Relaxed surfaces of KMnS2 (P-1)

Miller indices refer to the conventional cell with roughly a = 7.5 Å, b = 8.5 Å, c = 10.1 Å, alpha = 101.5°, beta = 90.0°, gamma = 100.8°. A slab's termination, or an adsorbate's site, needn't be the most stable one. Unless it was free, the lattice is the bulk crystal's, which may come from another functional.

A (010) slab with H2O added as an adsorbate (2 H, 12 K, 12 Mn, 1 O and 24 S atoms), relaxed in r2SCAN with the first 16 atoms held:
51
Lattice="7.522 0 0 -0.0016 20.2174 0 0 0 21.9904" pbc="T T F"
K 5.281 1.134 6.821
K 5.278 7.352 6.808
K 5.286 11.241 6.824
K 5.28 17.464 6.811
S 0.294 5.891 7.521
S 0.196 9.297 7.515
S 0.298 12.699 7.547
S 0.298 16.003 7.519
S 0.202 19.407 7.511
S 0.291 2.586 7.555
Mn 1.598 7.601 8.343
Mn 1.603 17.71 8.34
Mn 1.608 0.874 8.368
Mn 1.657 4.254 8.405
Mn 1.61 10.984 8.358
Mn 1.662 14.365 8.403
S 3.264 9.286 8.505
S 3.265 19.396 8.509
S 3.244 2.548 8.644
S 3.253 12.657 8.632
S 3.254 16.045 8.645
S 3.245 5.936 8.651
K 5.784 4.238 9.308
K 5.783 14.345 9.352
K 6.046 9.297 10.184
K 6.048 19.371 10.185
S 1.06 7.587 10.842
S 1.055 10.981 10.846
S 1.054 17.684 10.85
S 1.067 0.857 10.851
S 1.04 14.344 10.926
S 1.042 4.231 10.986
Mn 2.7 2.534 11.126
Mn 2.706 5.92 11.149
Mn 2.647 9.272 11.08
Mn 2.696 12.641 11.098
Mn 2.708 16.035 11.127
Mn 2.65 19.362 11.085
S 4.018 0.816 11.932
S 4.021 10.945 11.92
S 4.108 4.221 11.979
S 4.011 7.633 11.963
S 4.05 14.327 12.035
S 4.023 17.721 11.96
K 6.546 2.276 12.658
K 6.547 6.165 12.67
K 6.568 12.416 12.789
K 6.574 16.234 12.806
H 1.315 14.315 13.353
O 0.697 14.317 14.109
H 1.264 14.302 14.883

A (010) slab with H2O added as an adsorbate (2 H, 12 K, 12 Mn, 1 O and 24 S atoms), relaxed in r2SCAN with the first 16 atoms held:
51
Lattice="7.522 0 0 -0.0016 20.2174 0 0 0 21.9904" pbc="T T F"
K 5.281 1.134 6.821
K 5.278 7.352 6.808
K 5.286 11.241 6.824
K 5.28 17.464 6.811
S 0.294 5.891 7.521
S 0.196 9.297 7.515
S 0.298 12.699 7.547
S 0.298 16.003 7.519
S 0.202 19.407 7.511
S 0.291 2.586 7.555
Mn 1.598 7.601 8.343
Mn 1.603 17.71 8.34
Mn 1.608 0.874 8.368
Mn 1.657 4.254 8.405
Mn 1.61 10.984 8.358
Mn 1.662 14.365 8.403
S 3.286 9.295 8.515
S 3.263 19.391 8.513
S 3.247 2.548 8.641
S 3.248 5.936 8.627
S 3.259 12.657 8.634
S 3.246 16.043 8.661
K 5.789 4.284 9.372
K 5.784 14.316 9.368
K 6.034 19.412 10.194
K 6.106 9.171 10.408
S 1.044 7.531 10.77
S 1.038 10.989 10.78
S 1.026 17.703 10.845
S 1.053 0.868 10.852
S 1.025 4.223 10.95
Mn 2.577 9.199 10.946
S 0.982 14.368 10.95
Mn 2.589 12.737 11.019
Mn 2.69 2.544 11.128
Mn 2.676 5.873 11.126
Mn 2.633 19.38 11.096
Mn 2.665 16.054 11.152
S 4.043 11 11.737
S 4.011 0.829 11.937
S 4.071 4.235 11.998
S 3.87 7.623 11.99
S 3.997 14.31 11.996
S 3.998 17.728 11.969
K 6.529 2.394 12.661
K 6.496 16.182 12.676
H 3.692 10.859 13.028
K 6.705 6.805 13.179
K 6.852 11.725 13.188
O 6.395 9.305 13.347
H 5.453 9.171 13.509

A (010) slab with H2O added as an adsorbate (2 H, 12 K, 12 Mn, 1 O and 24 S atoms), relaxed in r2SCAN with the first 16 atoms held:
51
Lattice="7.522 0 0 -0.0016 20.2174 0 0 0 21.9904" pbc="T T F"
K 5.281 1.134 6.821
K 5.278 7.352 6.808
K 5.286 11.241 6.824
K 5.28 17.464 6.811
S 0.294 5.891 7.521
S 0.196 9.297 7.515
S 0.298 12.699 7.547
S 0.298 16.003 7.519
S 0.202 19.407 7.511
S 0.291 2.586 7.555
Mn 1.598 7.601 8.343
Mn 1.603 17.71 8.34
Mn 1.608 0.874 8.368
Mn 1.657 4.254 8.405
Mn 1.61 10.984 8.358
Mn 1.662 14.365 8.403
S 3.265 9.284 8.502
S 3.266 19.398 8.507
S 3.248 2.549 8.637
S 3.248 5.935 8.647
S 3.246 12.656 8.639
S 3.25 16.046 8.649
K 5.788 14.346 9.305
K 5.779 4.237 9.358
K 6.048 9.265 10.185
K 6.047 19.405 10.183
S 1.067 10.97 10.844
S 1.061 17.693 10.838
S 1.054 0.869 10.854
S 1.04 4.233 10.934
S 1.053 7.578 10.851
S 1.044 14.341 10.983
Mn 2.698 2.529 11.105
Mn 2.707 5.927 11.132
Mn 2.648 9.256 11.082
Mn 2.702 12.644 11.122
Mn 2.708 16.029 11.147
Mn 2.645 19.379 11.083
S 4.02 0.832 11.922
S 4.018 10.925 11.928
S 4.054 4.219 12.036
S 4.021 7.615 11.955
S 4.111 14.33 11.974
S 4.012 17.74 11.963
K 6.548 12.386 12.658
K 6.548 16.274 12.671
K 6.557 2.289 12.813
K 6.562 6.148 12.827
H 1.176 4.212 13.181
O 0.709 4.209 14.046
H 1.418 4.2 14.695

A (010) slab with H2O added as an adsorbate (2 H, 12 K, 12 Mn, 1 O and 24 S atoms), relaxed in r2SCAN with the first 16 atoms held:
51
Lattice="7.522 0 0 -0.0016 20.2174 0 0 0 21.9904" pbc="T T F"
K 5.281 1.134 6.821
K 5.278 7.352 6.808
K 5.286 11.241 6.824
K 5.28 17.464 6.811
S 0.294 5.891 7.521
S 0.196 9.297 7.515
S 0.298 12.699 7.547
S 0.298 16.003 7.519
S 0.202 19.407 7.511
S 0.291 2.586 7.555
Mn 1.598 7.601 8.343
Mn 1.603 17.71 8.34
Mn 1.608 0.874 8.368
Mn 1.657 4.254 8.405
Mn 1.61 10.984 8.358
Mn 1.662 14.365 8.403
S 3.268 9.284 8.505
S 3.266 19.397 8.504
S 3.247 2.549 8.646
S 3.251 5.936 8.641
S 3.246 12.655 8.641
S 3.25 16.045 8.648
K 5.788 14.345 9.307
K 5.782 4.255 9.356
K 6.035 9.247 10.191
K 6.046 19.387 10.176
S 1.051 7.585 10.816
S 1.064 10.965 10.844
S 1.064 17.689 10.839
S 1.057 0.861 10.853
S 1.031 4.224 10.945
S 1.044 14.337 10.984
Mn 2.687 2.538 11.124
Mn 2.687 5.916 11.114
Mn 2.647 9.254 11.085
Mn 2.7 12.64 11.124
Mn 2.71 16.024 11.146
Mn 2.649 19.374 11.08
S 4.021 0.831 11.917
S 4.015 10.921 11.929
S 4.054 4.236 12.044
S 3.988 7.601 12.013
S 4.111 14.325 11.974
S 4.015 17.735 11.959
K 6.542 2.301 12.679
K 6.546 12.381 12.665
K 6.552 16.273 12.683
K 6.726 6.217 12.892
H 2.264 5.229 13.775
H 2.293 6.731 13.789
O 1.74 5.987 14.081

A (010) slab (12 K, 12 Mn and 24 S atoms), relaxed in r2SCAN with the first 16 atoms held:
48
Lattice="7.522 0 0 -0.0016 20.2174 0 0 0 21.9904" pbc="T T F"
K 5.281 1.134 6.821
K 5.278 7.352 6.808
K 5.286 11.241 6.824
K 5.28 17.464 6.811
S 0.294 5.891 7.521
S 0.196 9.297 7.515
S 0.298 12.699 7.547
S 0.298 16.003 7.519
S 0.202 19.407 7.511
S 0.291 2.586 7.555
Mn 1.598 7.601 8.343
Mn 1.603 17.71 8.34
Mn 1.608 0.874 8.368
Mn 1.657 4.254 8.405
Mn 1.61 10.984 8.358
Mn 1.662 14.365 8.403
S 3.267 9.286 8.498
S 3.268 19.397 8.502
S 3.244 2.548 8.641
S 3.245 5.936 8.647
S 3.246 12.656 8.638
S 3.249 16.046 8.647
K 5.784 4.238 9.308
K 5.787 14.347 9.305
K 6.046 9.281 10.176
K 6.048 19.391 10.175
S 1.067 0.864 10.849
S 1.062 7.582 10.839
S 1.064 10.974 10.841
S 1.062 17.692 10.837
S 1.039 4.233 10.987
S 1.043 14.342 10.982
Mn 2.7 2.539 11.126
Mn 2.707 5.918 11.147
Mn 2.649 9.264 11.078
Mn 2.701 12.647 11.121
Mn 2.709 16.028 11.144
Mn 2.65 19.374 11.08
S 4.019 0.822 11.927
S 4.017 10.931 11.926
S 4.107 4.222 11.977
S 4.014 7.627 11.957
S 4.111 14.33 11.974
S 4.016 17.735 11.957
K 6.547 2.275 12.668
K 6.55 6.17 12.679
K 6.548 12.388 12.661
K 6.552 16.272 12.674
